Relaxed structures: In0.3125Ga0.6875Sb/In0.375Al0.625Sb on InAs0.375Sb0.625(001)

Each layer is strained to the substrate's lattice, and an alloy is one quasirandom cell.

Bulk In0.3125Ga0.6875Sb, strained in its (001) plane (11 Ga, 5 In and 16 Sb atoms), relaxed in r2SCAN+rVV10:
32
Lattice="8.9972 0 0 0 8.9972 0 0 0 12.2511" pbc="T T T"
In 0.005 4.535 0.766
Ga 4.498 4.538 0.765
In 0.008 8.958 0.765
In 4.494 8.966 0.764
Sb 6.66 4.604 2.318
Sb 2.338 4.5 2.374
Sb 6.749 8.892 2.404
Sb 2.252 0.005 2.46
Ga 2.27 2.27 3.91
In 6.736 2.27 3.899
Ga 2.268 6.732 3.899
Ga 6.731 6.727 3.902
Sb 4.511 6.747 5.387
Sb 8.985 6.73 5.361
Sb 4.416 2.25 5.484
Sb 0.089 2.261 5.459
Ga 0 4.527 6.888
Ga 4.498 4.529 6.891
Ga 0 8.964 6.891
Ga 4.497 8.966 6.894
Sb 2.249 4.593 8.324
Sb 2.261 8.897 8.35
Sb 6.73 0.002 8.396
Sb 6.746 4.498 8.371
In 2.266 2.262 9.892
Ga 6.724 2.268 9.884
Ga 2.268 6.728 9.874
Ga 6.728 6.731 9.872
Sb 0.012 6.745 11.295
Sb 8.899 2.248 11.406
Sb 4.484 6.663 11.382
Sb 4.588 2.342 11.491

Bulk In0.375Al0.625Sb, strained in its (001) plane (In0.375Al0.625Sb), relaxed in r2SCAN+rVV10:
{"group": "Pm", "cell": {"a": 8.997, "b": 8.997, "c": 12.456, "beta": 90.0}, "sites": [["Al", "1a", 0.5029, 0, 0.059], ["Al", "1a", 0.5036, 0, 0.5661], ["Al", "1a", 0.9971, 0, 0.0593], ["Al", "1b", 0.503, 0.5, 0.0588], ["Al", "2c", 0.2533, 0.247, 0.8164], ["Al", "2c", 0.7466, 0.2469, 0.309], ["Al", "2c", 0.7472, 0.2469, 0.8157], ["In", "1a", 0.9957, 0, 0.566], ["In", "1b", 0.504, 0.5, 0.5661], ["In", "1b", 0.9954, 0.5, 0.566], ["In", "1b", 0.9973, 0.5, 0.0592], ["In", "2c", 0.2534, 0.2464, 0.3085], ["Sb", "1a", 0.2501, 0, 0.9409], ["Sb", "1a", 0.26, 0, 0.4455], ["Sb", "1a", 0.7391, 0, 0.4332], ["Sb", "1a", 0.75, 0, 0.9374], ["Sb", "1b", 0.2497, 0.5, 0.4375], ["Sb", "1b", 0.2604, 0.5, 0.9335], ["Sb", "1b", 0.7396, 0.5, 0.9298], ["Sb", "1b", 0.7496, 0.5, 0.4253], ["Sb", "2c", 0.5013, 0.2397, 0.6936], ["Sb", "2c", 0.5096, 0.2499, 0.178], ["Sb", "2c", 0.9906, 0.2395, 0.1858], ["Sb", "2c", 0.9992, 0.25, 0.7013]]}

A superlattice of the two layers (15 Al, 15 Ga, 18 In and 48 Sb atoms), relaxed in r2SCAN:
96
Lattice="8.9972 0 0 0 8.9972 0 0 0 37.0614" pbc="T T T"
In 0.023 4.558 0.776
Ga 4.47 4.561 0.816
In 0.03 8.932 0.768
In 4.471 8.943 0.774
Sb 6.665 4.607 2.317
Sb 2.325 4.522 2.42
Sb 6.751 8.886 2.384
Sb 2.25 8.981 2.489
Ga 2.266 2.267 3.916
In 6.739 2.265 3.885
Ga 2.264 6.735 3.941
Ga 6.734 6.729 3.902
Sb 4.52 6.747 5.397
Sb 8.976 6.733 5.376
Sb 4.421 2.248 5.477
Sb 0.084 2.259 5.457
Ga 4.501 4.525 6.889
Ga 8.993 4.524 6.887
Ga 4.501 8.969 6.893
Ga 8.993 8.968 6.891
Sb 2.249 4.59 8.317
Sb 2.26 8.899 8.339
Sb 6.733 0.003 8.391
Sb 6.747 4.494 8.369
In 2.263 2.258 9.883
Ga 6.727 2.264 9.874
Ga 2.266 6.73 9.86
Ga 6.732 6.732 9.858
Sb 0.012 6.747 11.286
Sb 8.897 2.245 11.396
Sb 4.487 6.669 11.36
Sb 4.591 2.333 11.466
In 0.005 4.532 13
Ga 4.502 4.534 12.968
In 0.005 8.959 13.008
In 4.499 8.967 13
Sb 6.643 4.602 14.532
Sb 2.359 4.492 14.572
Sb 2.256 0.012 14.69
Sb 6.748 8.893 14.653
Ga 2.292 2.284 16.13
In 6.718 2.283 16.133
Ga 2.286 6.718 16.086
Ga 6.712 6.711 16.129
Sb 0.01 6.646 17.516
Sb 0.099 2.348 17.65
Sb 4.488 6.743 17.624
Sb 4.41 2.25 17.757
Al 0.023 4.546 19.157
Al 4.479 4.542 19.164
In 0.021 8.95 19.156
Al 4.477 8.951 19.165
Sb 6.749 4.59 20.612
Sb 2.251 4.611 20.658
Sb 6.654 8.909 20.709
Sb 2.344 8.893 20.754
In 2.282 2.282 22.247
In 6.716 2.281 22.236
Al 6.72 6.718 22.248
Al 2.278 6.72 22.293
Sb 8.987 6.744 23.708
Sb 8.995 2.247 23.845
Sb 4.51 6.649 23.808
Sb 4.502 2.342 23.947
In 8.994 4.532 25.449
In 4.503 8.962 25.446
In 8.994 8.959 25.446
Al 4.503 4.529 25.451
Sb 2.342 4.511 27.029
Sb 6.656 4.509 27.035
Sb 2.249 8.992 27.122
Sb 6.748 8.992 27.128
Al 2.276 6.725 28.544
Al 6.722 6.725 28.545
Al 2.276 2.278 28.55
Al 6.722 2.278 28.551
Sb 8.996 2.34 30.002
Sb 0 6.658 29.963
Sb 4.501 2.249 30.09
Sb 4.499 6.75 30.053
Al 4.501 4.521 31.552
Al 8.994 4.522 31.553
Al 4.501 8.976 31.562
In 8.994 8.977 31.572
Sb 2.251 4.575 33.018
Sb 6.745 4.582 33.035
Sb 2.351 8.924 33.131
Sb 6.645 8.918 33.147
Al 2.28 6.71 34.626
In 2.287 2.289 34.666
In 6.708 2.288 34.676
Al 6.712 6.711 34.663
Sb 0.018 6.741 36.063
Sb 4.473 6.637 36.188
Sb 0.004 2.249 36.267
Sb 4.492 2.363 36.391
